Relaxed structures: P63/mmc BaAgP(10-12) on P63/mmc MoSe2(0001)

2 cells of BaAgP(10-12) on 11 of MoSe2(0001), with [1-210] along [5-4-10]; the film is strained by +2.6% and −3.7% in the plane and +0.7% along its normal. The learned potential PET-MAD placed the film on the substrate, for up to three pairs of terminations. DFT then relaxed up to 6 Å on each side of the interface, with the rest of the substrate held and the rest of the film rigid, and the same atoms of each slab alone.

The interface (32 Ag, 32 Ba, 44 Mo, 32 P and 88 Se atoms), relaxed in r2SCAN+rVV10:
228
Lattice="-1.655 8.5995 0 -11.5849 -2.8665 0 0 0 60.48" pbc="T T F"
Se -9.925 -1.911 6.744
Se -11.58 0.955 6.744
Se -8.27 0.955 6.744
Se -4.96 0.955 6.744
Se -1.65 0.955 6.744
Se -9.925 3.822 6.744
Se -6.615 3.822 6.744
Se -3.305 3.822 6.744
Se -8.27 6.688 6.744
Se -4.96 6.688 6.744
Se -1.65 6.688 6.744
Mo -11.582 -0.956 8.398
Mo -8.272 -0.956 8.398
Mo -4.962 -0.956 8.398
Mo -9.927 1.91 8.398
Mo -6.617 1.91 8.398
Mo -3.307 1.91 8.398
Mo -11.582 4.777 8.398
Mo -8.272 4.777 8.398
Mo -4.962 4.777 8.398
Mo -1.652 4.777 8.398
Mo -3.307 7.643 8.398
Se -9.928 -1.912 10.047
Se -11.582 0.954 10.047
Se -8.273 0.954 10.047
Se -4.963 0.954 10.047
Se -1.653 0.954 10.047
Se -9.928 3.821 10.047
Se -6.617 3.821 10.047
Se -3.308 3.821 10.047
Se -8.273 6.687 10.047
Se -4.963 6.687 10.047
Se -1.653 6.687 10.047
Se -11.585 -0.955 13.332
Se -8.275 -0.956 13.332
Se -4.965 -0.955 13.332
Se -9.93 1.911 13.332
Se -6.62 1.911 13.332
Se -3.31 1.911 13.332
Se -11.585 4.777 13.332
Se -8.275 4.778 13.332
Se -4.965 4.777 13.332
Se -1.655 4.777 13.332
Se -3.31 7.644 13.332
Mo -9.93 -1.911 14.991
Mo -11.585 0.956 14.991
Mo -8.275 0.956 14.991
Mo -4.965 0.956 14.991
Mo -1.655 0.956 14.991
Mo -9.93 3.822 14.991
Mo -6.62 3.822 14.991
Mo -3.31 3.822 14.991
Mo -8.275 6.689 14.991
Mo -4.965 6.689 14.991
Mo -1.655 6.689 14.991
Se -11.585 -0.955 16.651
Se -8.275 -0.956 16.651
Se -4.965 -0.955 16.651
Se -9.93 1.911 16.651
Se -6.62 1.911 16.651
Se -3.31 1.911 16.651
Se -11.585 4.777 16.651
Se -8.275 4.778 16.651
Se -4.965 4.777 16.651
Se -1.655 4.777 16.651
Se -3.31 7.644 16.651
Se -9.93 -1.911 19.895
Se -11.585 0.956 19.895
Se -8.275 0.956 19.895
Se -4.965 0.956 19.895
Se -1.655 0.956 19.895
Se -9.93 3.822 19.895
Se -6.62 3.822 19.895
Se -3.31 3.822 19.895
Se -8.275 6.689 19.895
Se -4.965 6.689 19.895
Se -1.655 6.689 19.895
Mo -11.585 -0.955 21.554
Mo -8.275 -0.956 21.554
Mo -4.965 -0.955 21.554
Mo -9.93 1.911 21.554
Mo -6.62 1.911 21.554
Mo -3.31 1.911 21.554
Mo -11.585 4.777 21.554
Mo -8.275 4.778 21.554
Mo -4.965 4.777 21.554
Mo -1.655 4.777 21.554
Mo -3.31 7.644 21.554
Se -9.93 -1.911 23.214
Se -11.585 0.956 23.214
Se -8.275 0.956 23.214
Se -4.965 0.956 23.214
Se -1.655 0.956 23.214
Se -9.93 3.822 23.214
Se -6.62 3.822 23.214
Se -3.31 3.822 23.214
Se -8.275 6.689 23.214
Se -4.965 6.689 23.214
Se -1.655 6.689 23.214
Se -11.569 -0.967 26.444
Se -8.261 -0.958 26.443
Se -9.913 1.907 26.448
Se -3.313 1.911 26.448
Se -11.565 4.772 26.45
Se -4.966 4.768 26.44
Se -1.65 4.77 26.442
Se -3.313 7.631 26.441
Se -4.95 -0.948 26.46
Se -6.597 1.906 26.473
Se -8.263 4.766 26.465
Mo -9.908 -1.918 28.109
Mo -11.571 0.95 28.093
Mo -8.265 0.946 28.107
Mo -4.939 0.957 28.137
Mo -1.657 0.953 28.092
Mo -9.925 3.807 28.12
Mo -6.6 3.821 28.119
Mo -3.314 3.825 28.102
Mo -8.267 6.692 28.101
Mo -4.963 6.665 28.111
Mo -1.645 6.684 28.088
Se -11.576 -0.974 29.747
Se -3.318 7.651 29.744
Se -8.258 -0.956 29.767
Se -4.946 -0.968 29.781
Se -9.921 1.884 29.761
Se -6.613 1.898 29.8
Se -3.281 1.917 29.786
Se -11.577 4.776 29.768
Se -8.275 4.789 29.776
Se -4.944 4.769 29.785
Se -1.651 4.775 29.766
Ag -9.682 0.914 32.518
Ag -10.467 5.205 32.491
P -3.069 0.213 32.705
Ba -1.222 2.856 32.74
Ba -2.003 7.135 32.733
P -3.852 4.523 32.791
Ba -6.415 -0.517 32.89
Ba -7.204 3.773 32.909
Ag -4.399 2.176 33.43
Ag -5.219 6.49 33.414
P -9.629 -1.333 33.455
P -10.417 2.987 33.52
Ag -11.446 -1.837 35.267
P -6.132 1.742 35.309
Ag -12.281 2.459 35.291
P -6.96 6.05 35.299
Ba -3.147 0.245 35.883
Ba -9.38 0.962 35.862
Ba -3.986 4.549 35.912
Ba -10.207 5.274 35.859
Ag -6.489 -0.575 36.312
P -1.048 3.009 36.331
Ag -7.324 3.727 36.309
P -1.878 7.317 36.331
P -8.09 -0.975 38.291
Ag -2.718 2.613 38.3
P -8.918 3.325 38.291
Ag -3.546 6.913 38.3
Ba -11.41 -1.787 38.791
Ba -6.032 1.795 38.791
Ba -12.237 2.513 38.791
Ba -6.859 6.095 38.791
P -3.144 0.271 39.289
Ag -9.348 0.982 39.283
P -3.972 4.57 39.289
Ag -10.176 5.282 39.283
Ag -4.82 -0.159 41.241
P -11.019 0.553 41.232
Ag -5.647 4.141 41.241
P -11.847 4.852 41.232
Ba -8.133 -0.977 41.731
Ba -2.754 2.607 41.732
Ba -8.961 3.323 41.731
Ba -3.581 6.907 41.732
Ag -11.45 -1.79 42.224
P -6.073 1.798 42.23
Ag -12.277 2.51 42.224
P -6.901 6.098 42.23
P -1.536 0.647 44.173
Ag -7.749 1.368 44.182
P -2.363 4.947 44.173
Ag -8.576 5.668 44.182
Ba -4.855 -0.165 44.673
Ba -11.062 0.551 44.672
Ba -5.683 4.135 44.673
Ba -11.89 4.851 44.672
P -8.175 -0.974 45.171
Ag -2.794 2.604 45.164
P -9.002 3.326 45.171
Ag -3.621 6.904 45.164
Ag -9.85 -1.404 47.123
P -4.465 2.174 47.114
Ag -10.678 2.896 47.123
P -5.292 6.474 47.114
Ba -1.579 0.645 47.613
Ba -7.784 1.362 47.613
Ba -2.406 4.945 47.613
Ba -8.612 5.662 47.613
Ag -4.895 -0.168 48.105
P -11.104 0.553 48.111
Ag -5.723 4.131 48.105
P -11.931 4.853 48.111
P -6.586 -0.565 50.085
Ag -1.141 3.017 50.055
P -7.414 3.735 50.085
Ag -1.969 7.317 50.055
Ba -9.826 -1.39 50.487
Ba -4.482 2.185 50.533
Ba -10.654 2.91 50.487
Ba -5.31 6.485 50.533
P -1.491 0.698 51.112
Ag -7.743 1.425 51.141
P -2.319 4.997 51.112
Ag -8.571 5.724 51.141
Ag -3.304 0.224 53.047
P -9.566 0.947 53.023
Ag -4.131 4.524 53.047
P -10.394 5.247 53.023
Ba -1.347 2.939 53.41
Ba -2.174 7.239 53.41
Ag -9.706 -1.316 53.736
Ba -6.445 -0.448 53.711
P -4.643 2.186 53.73
Ag -10.533 2.983 53.736
Ba -7.272 3.851 53.711
P -5.471 6.485 53.73

The strained slab of P63/mmc BaAgP(10-12) alone (32 Ag, 32 Ba and 32 P atoms), relaxed in r2SCAN+rVV10:
96
Lattice="-1.655 8.5995 0 -11.5849 -2.8665 0 0 0 34.56" pbc="T T F"
Ag -9.636 0.895 6.688
Ag -10.463 5.195 6.687
P -3.022 0.232 6.769
Ba -1.256 2.838 6.752
P -3.849 4.532 6.77
Ba -2.083 7.138 6.755
Ba -6.334 -0.501 7.092
Ba -7.161 3.798 7.092
P -9.624 -1.342 7.479
Ag -4.373 2.191 7.488
P -10.451 2.958 7.479
Ag -5.2 6.49 7.487
Ag -11.476 -1.848 9.325
Ag -12.303 2.451 9.325
P -6.149 1.748 9.395
P -6.976 6.048 9.395
Ba -3.159 0.243 9.95
Ba -9.405 0.963 9.989
Ba -3.986 4.542 9.95
Ba -10.232 5.263 9.989
Ag -6.509 -0.577 10.428
P -1.042 3.008 10.403
Ag -7.337 3.723 10.428
P -1.87 7.308 10.403
P -8.124 -0.984 12.376
Ag -2.752 2.604 12.385
P -8.951 3.316 12.376
Ag -3.58 6.904 12.385
Ba -11.444 -1.796 12.876
Ba -6.066 1.787 12.876
Ba -12.271 2.504 12.876
Ba -6.893 6.086 12.876
P -3.178 0.262 13.374
Ag -9.382 0.973 13.368
P -4.006 4.561 13.374
Ag -10.21 5.273 13.368
Ag -4.854 -0.168 15.326
P -11.053 0.544 15.317
Ag -5.681 4.132 15.326
P -11.881 4.843 15.317
Ba -8.167 -0.986 15.816
Ba -2.788 2.598 15.817
Ba -8.995 3.314 15.816
Ba -3.615 6.898 15.817
Ag -11.484 -1.799 16.308
P -6.107 1.789 16.315
Ag -12.311 2.501 16.308
P -6.935 6.089 16.315
P -1.57 0.638 18.258
Ag -7.782 1.36 18.267
P -2.397 4.938 18.258
Ag -8.61 5.659 18.267
Ba -4.889 -0.174 18.758
Ba -11.096 0.542 18.757
Ba -5.717 4.126 18.758
Ba -11.924 4.842 18.757
Ag -2.828 2.595 19.249
Ag -3.655 6.895 19.249
P -8.209 -0.983 19.256
P -9.036 3.317 19.256
Ag -9.884 -1.413 21.207
P -4.499 2.165 21.198
Ag -10.712 2.887 21.207
P -5.326 6.465 21.198
Ba -1.613 0.636 21.698
Ba -7.818 1.353 21.698
Ba -2.44 4.936 21.698
Ba -8.646 5.653 21.698
Ag -4.929 -0.177 22.19
P -11.138 0.544 22.196
Ag -5.757 4.122 22.19
P -11.965 4.844 22.196
Ag -1.175 3.008 24.14
Ag -2.003 7.308 24.14
P -6.62 -0.574 24.17
P -7.448 3.726 24.17
Ba -9.86 -1.399 24.572
Ba -4.516 2.176 24.618
Ba -10.688 2.901 24.572
Ba -5.343 6.476 24.618
P -1.525 0.689 25.197
Ag -7.777 1.416 25.226
P -2.353 4.988 25.197
Ag -8.604 5.716 25.226
Ag -3.337 0.215 27.132
P -9.6 0.938 27.108
Ag -4.165 4.515 27.132
P -10.428 5.238 27.108
Ba -1.381 2.93 27.495
Ba -2.208 7.23 27.495
Ag -9.739 -1.325 27.821
Ba -6.479 -0.457 27.796
P -4.677 2.177 27.814
Ag -10.567 2.975 27.821
Ba -7.306 3.842 27.796
P -5.504 6.476 27.814
